Relaxed surfaces of Cu3AlS4 (I-42m)

Miller indices refer to the conventional cell with roughly a = 5.2 Å, c = 10.5 Å. A slab's termination, or an adsorbate's site, needn't be the most stable one. Unless it was free, the lattice is the bulk crystal's, which may come from another functional.

A (110) slab (3 Al, 9 Cu and 12 S atoms), relaxed in r2SCAN with the first 8 atoms held:
24
Lattice="6.4353 0 0 -2.2194 6.0404 0 0 0 23.3485" pbc="T T F"
Al 0 0 10.753
S -0.026 2.265 10.753
Cu 2.108 3.02 10.753
S 2.081 5.284 10.753
Cu 3.218 0 12.595
S 3.188 2.266 12.594
Cu -1.11 3.02 12.595
S -1.139 5.287 12.595
S 0.004 2.257 6.878
S 2.099 5.258 6.878
Cu 6.191 0.171 7.544
Al 1.828 3.216 7.591
Cu -1.012 2.982 8.779
Cu 1.068 5.962 8.779
S 3.267 2.211 8.939
S -1.086 5.249 8.961
S -0.002 2.197 14.405
S 2.153 5.285 14.405
Al 2.13 3.005 14.494
Cu -2.072 5.937 14.582
Cu 3.026 0.245 15.818
Cu 5.03 3.115 15.818
S -0.968 5.167 16.322
S 3.062 2.354 16.425

A (112) slab (4 Al, 12 Cu and 16 S atoms), relaxed in r2SCAN with the first 16 atoms held:
32
Lattice="6.4353 0 0 0 7.3662 0 0 0 23.9576" pbc="T T F"
S 2.134 0 10.092
S 5.355 1.841 10.093
S 2.135 3.683 10.09
S 5.355 5.525 10.093
Cu 0 0 10.847
Cu 3.218 1.842 10.847
Al 0 3.683 10.847
Cu 3.218 5.525 10.847
S 0.027 0 13.11
S 3.247 1.842 13.114
S 0.026 3.683 13.112
S 3.247 5.524 13.114
Al 4.327 0 13.867
Cu 1.11 1.842 13.867
Cu 4.327 3.683 13.867
Cu 1.11 5.525 13.867
S 4.277 0 7.08
S 1.066 1.845 7.088
S 1.066 5.521 7.088
S 4.272 3.683 7.269
Al 2.137 0 7.804
Cu 5.357 1.844 7.798
Cu 2.152 3.683 7.796
Cu 5.357 5.523 7.798
Al 2.193 3.683 15.491
Cu 2.228 0 16.146
S 4.4 0 16.129
Cu 5.447 1.915 16.083
Cu 5.447 5.451 16.083
S 1.16 1.878 16.273
S 4.247 3.683 16.321
S 1.16 5.488 16.273

A (102) slab (6 Al, 18 Cu and 24 S atoms), relaxed in r2SCAN:
48
Lattice="5.2087 0 0 0 14.8294 0 0 0 23.4114" pbc="T T F"
S 1.277 0.022 6.829
S 1.314 3.651 6.826
S 1.368 7.394 6.999
S 1.49 11.197 7.074
Cu 2.313 5.475 7.526
Cu 2.316 9.281 7.5
Al 2.25 1.83 7.569
Cu 2.362 13.099 7.587
Cu 0.109 3.739 8.768
Al 0.085 7.446 8.829
Cu 0.161 11.147 8.833
Cu 0.087 14.816 8.786
S 3.994 5.584 8.931
S 3.986 9.321 8.936
S 3.974 1.86 8.959
S 3.992 12.954 9.017
S 1.304 3.75 10.731
S 1.336 7.461 10.737
S 1.289 0.009 10.76
Cu 2.605 1.88 10.791
Cu 2.639 5.587 10.755
Cu 2.693 9.299 10.817
S 1.32 11.12 10.805
Al 2.61 12.99 10.831
Cu 0.001 0.046 12.621
Al 0.006 3.766 12.58
S 3.924 5.636 12.606
Cu 0.089 7.457 12.594
S 3.893 1.917 12.652
S 3.94 9.295 12.674
Cu 0.034 11.169 12.656
S 3.908 13.005 12.681
S 1.387 3.801 14.395
S 1.37 0.067 14.452
S 1.381 7.434 14.476
S 1.39 11.172 14.48
Cu 2.691 1.94 14.626
Cu 2.765 5.609 14.578
Al 2.689 9.31 14.582
Cu 2.713 13.017 14.644
Al 4.854 0.096 15.842
Cu 4.966 3.657 15.824
Cu 4.921 7.474 15.911
Cu 4.917 11.281 15.885
S 4.094 5.559 16.337
S 3.972 9.362 16.412
S 3.881 1.904 16.582
S 3.918 13.105 16.586

A (101) slab (6 Al, 18 Cu and 24 S atoms), relaxed in r2SCAN with the first 18 atoms held:
48
Lattice="6.4353 0 0 -2.2194 9.5261 0 0 0 28.1525" pbc="T T F"
Cu 4.327 0.933 11.741
Cu 0 5.696 11.741
S 3.247 2.834 12.325
S -1.08 7.597 12.325
Cu 1.11 2.357 12.909
Cu 3.218 7.12 12.909
S 0.027 4.261 13.491
S 2.135 9.024 13.491
Al 4.327 3.781 14.076
Al 0 8.544 14.076
S 1.139 0.92 14.662
S 3.247 5.683 14.662
Cu 5.437 0.442 15.244
Cu 1.11 5.205 15.244
S 4.353 2.345 15.827
S 0.026 7.108 15.827
Cu 2.219 1.866 16.412
Cu 4.327 6.629 16.412
S 5.444 2.278 7.425
S 1.17 6.332 7.642
Cu 5.96 0.302 7.996
Cu -0.742 6.385 8.543
Cu 3.7 1.578 8.614
S 2.237 3.306 8.751
S 4.156 7.933 8.877
Al 0.091 2.906 9.294
Al 1.998 7.44 9.366
S -1.079 4.755 10.029
S 0.99 9.437 9.993
Cu 3.205 4.225 10.529
Cu -1.182 9.057 10.553
S 0.023 1.475 11.115
S 2.139 6.109 11.216
S 1.066 3.722 16.923
S 3.316 8.576 17.052
Cu 5.405 3.262 17.612
Cu 1.185 7.997 17.618
S 2.365 0.425 18.147
S 4.193 5.12 18.135
Al 0.199 0.026 18.847
Al 2.05 4.55 18.803
S 0.927 6.458 19.318
S 5.521 1.906 19.374
Cu 3.345 1.841 19.559
Cu -1.362 6.554 19.558
Cu 2.673 7.44 20.068
S 1.924 3.131 20.493
S -1.933 8.332 20.725

A (213) slab (6 Al, 18 Cu and 24 S atoms), relaxed in r2SCAN with the first 18 atoms held:
48
Lattice="6.4353 0 0 2.1079 11.4546 0 0 0 25.5497" pbc="T T F"
Cu 7.545 8.086 10.711
S 1.139 0.382 10.954
Cu 4.327 9.862 11.196
S 4.354 2.16 11.437
Cu 5.437 0.184 11.682
S 1.139 3.936 11.926
Al 2.219 1.96 12.167
S 4.353 5.712 12.41
Cu 5.437 3.736 12.653
S 7.575 7.487 12.897
Cu 2.219 5.513 13.139
S 4.354 9.265 13.379
Cu 5.437 7.289 13.624
S 7.575 11.041 13.868
Al 2.219 9.066 14.11
S 2.245 1.363 14.352
Cu 5.437 10.842 14.595
S 5.467 3.138 14.839
S 5.546 9.386 6.714
S 2.326 10.846 7.579
Cu 5.987 7.799 8.043
S 3.382 1.23 8.057
Cu 3.792 9.206 8.05
Al 6.592 10.732 8.209
Cu 1.242 0.99 8.745
S 6.543 2.853 8.706
S 3.291 4.72 8.919
Cu 4.438 2.801 9.238
S 6.459 6.403 9.577
Cu 1.209 4.444 9.702
S 3.237 8.262 9.979
Al 4.28 6.229 10.21
S 6.478 10.069 10.429
Cu 6.543 1.134 15.174
S 2.13 4.813 15.3
Cu 3.338 2.89 15.668
S 5.464 6.695 15.843
Cu 3.284 6.518 15.961
Al 6.463 4.681 16.195
S 2.345 8.495 16.313
Cu 6.598 8.431 16.473
Cu 3.436 10.305 16.832
S 5.619 10.329 16.947
Al 4.557 0.807 17.181
S 0.324 0.678 17.455
S 3.475 2.541 17.926
Cu 1.284 2.612 17.977
S 6.352 4.204 18.334

A (111) slab (6 Al, 18 Cu and 24 S atoms), relaxed in r2SCAN with the first 20 atoms held:
48
Lattice="7.3662 0 0 -3.6831 11.1784 0 0 0 24.1369" pbc="T T F"
Cu 1.842 1.884 10.112
Cu 5.525 1.884 10.112
S -1.841 8.721 10.547
S 1.841 8.721 10.547
Cu 0 9.965 10.981
Al 3.683 9.965 10.981
S 0 5.619 11.416
S 3.683 5.62 11.415
Cu -1.842 6.867 11.851
Cu 1.842 6.867 11.851
S 1.841 2.525 12.286
S 5.525 2.525 12.286
Cu 0 3.769 12.72
Al 3.683 3.769 12.72
S 0 10.602 13.153
S 3.683 10.601 13.155
Cu 1.842 0.671 13.589
Cu 5.525 0.671 13.589
S -1.842 7.508 14.025
S 1.842 7.508 14.025
S -1.834 9.858 6.926
S 1.834 9.858 6.926
Cu 3.683 10.623 7.843
Al 0 10.556 7.859
S 0 6.783 7.959
S 3.683 6.816 8.117
Cu -1.852 8.02 8.321
Cu 1.852 8.02 8.321
S 1.843 3.722 8.799
S 5.524 3.722 8.799
Al 0 4.938 9.241
Cu 3.683 4.936 9.219
S 0 0.648 9.679
S 3.683 0.664 9.67
Al 0 8.746 14.497
Cu 3.683 8.776 14.628
Cu 1.82 5.475 14.763
Cu 5.546 5.475 14.763
S 3.683 4.334 14.928
Al 0 2.112 15.142
S 0 4.318 15.055
Cu 3.683 2.24 15.534
S 1.829 1.177 15.941
S 5.537 1.177 15.941
Cu -1.903 10.222 16.486
Cu 1.903 10.222 16.486
S 0 9.158 16.691
S 3.683 9.078 16.819

A (211) slab (5 Al, 15 Cu and 20 S atoms), relaxed in r2SCAN with the first 16 atoms held:
40
Lattice="6.4353 0 0 0.1115 9.7806 0 0 0 25.2296" pbc="T T F"
Cu 1.11 2.104 10.482
S 5.407 2.802 10.767
Al 0.112 8.394 11.051
S 4.412 9.095 11.336
Cu 5.437 4.902 11.619
S 3.3 5.601 11.902
Cu 4.327 1.411 12.188
S 2.194 2.111 12.472
Cu 3.329 7.7 12.757
S 1.192 8.398 13.041
Al 2.219 4.209 13.325
S 0.085 4.91 13.61
Cu 1.11 0.718 13.894
S 5.407 1.416 14.177
Cu 0.112 7.007 14.463
S 4.413 7.707 14.747
S 5.166 4.201 7.068
S 4.102 0.812 7.632
Cu 0.644 4.082 7.981
Cu 5.963 0.305 8.484
Cu 5.272 5.852 8.507
S 3.43 7.014 8.556
Al 4.381 2.78 8.656
S 2.292 3.516 9.187
Cu 3.523 9.092 9.212
S 1.338 9.73 9.689
Cu 2.297 5.681 9.862
S 0.131 6.305 10.231
Cu 5.488 3.494 15.136
S 3.316 4.235 15.337
Al 4.29 0 15.611
S 2.197 0.819 15.961
Cu 1.747 2.99 16.322
Cu 3.537 6.276 16.251
S 1.403 7.075 16.401
Cu 0.843 9.196 16.783
Al 6.202 5.806 17.093
S 6.31 3.648 17.323
S 5.293 9.191 17.714
S 4.661 7.145 18.1

A (110) slab (6 Al, 18 Cu and 24 S atoms), relaxed in r2SCAN:
48
Lattice="7.3662 0 0 0 10.5542 0 0 0 25.1892" pbc="T T F"
S 1.869 1.355 6.853
S 5.497 1.355 6.853
Cu 0 0.429 7.495
Al 3.683 0.41 7.556
Cu 1.85 2.616 8.791
Cu 5.516 2.616 8.791
S 3.683 9.102 8.758
S 3.683 3.94 8.874
S 0 9.241 8.86
S 0 3.786 8.987
Cu 1.823 8.138 9.398
Cu 5.543 8.138 9.398
Al 0 0.015 10.724
S 1.865 1.309 10.721
S 5.501 1.309 10.721
Cu 0 5.089 10.715
Cu 3.683 10.484 10.685
Al 3.683 5.123 10.752
S 1.823 6.448 10.78
S 5.543 6.448 10.78
S 0 9.175 12.531
S 3.683 9.175 12.522
Cu 1.831 2.563 12.605
Cu 5.535 2.563 12.605
Cu 1.831 7.84 12.584
Cu 5.535 7.84 12.584
S 0 3.898 12.659
S 3.683 3.898 12.667
S 1.823 1.171 14.409
S 5.543 1.171 14.409
Al 3.683 10.4 14.438
Cu 3.683 5.206 14.505
Al 0 5.292 14.465
S 1.865 6.586 14.469
S 5.501 6.586 14.469
Cu 0 10.366 14.474
Cu 1.823 2.861 15.791
Cu 5.543 2.861 15.791
S 0 9.063 16.203
S 0 3.964 16.329
S 3.683 9.217 16.315
S 3.683 3.824 16.431
Cu 1.85 7.893 16.398
Cu 5.516 7.893 16.398
Al 3.683 5.687 17.634
Cu 0 5.706 17.694
S 1.869 6.632 18.336
S 5.497 6.632 18.336
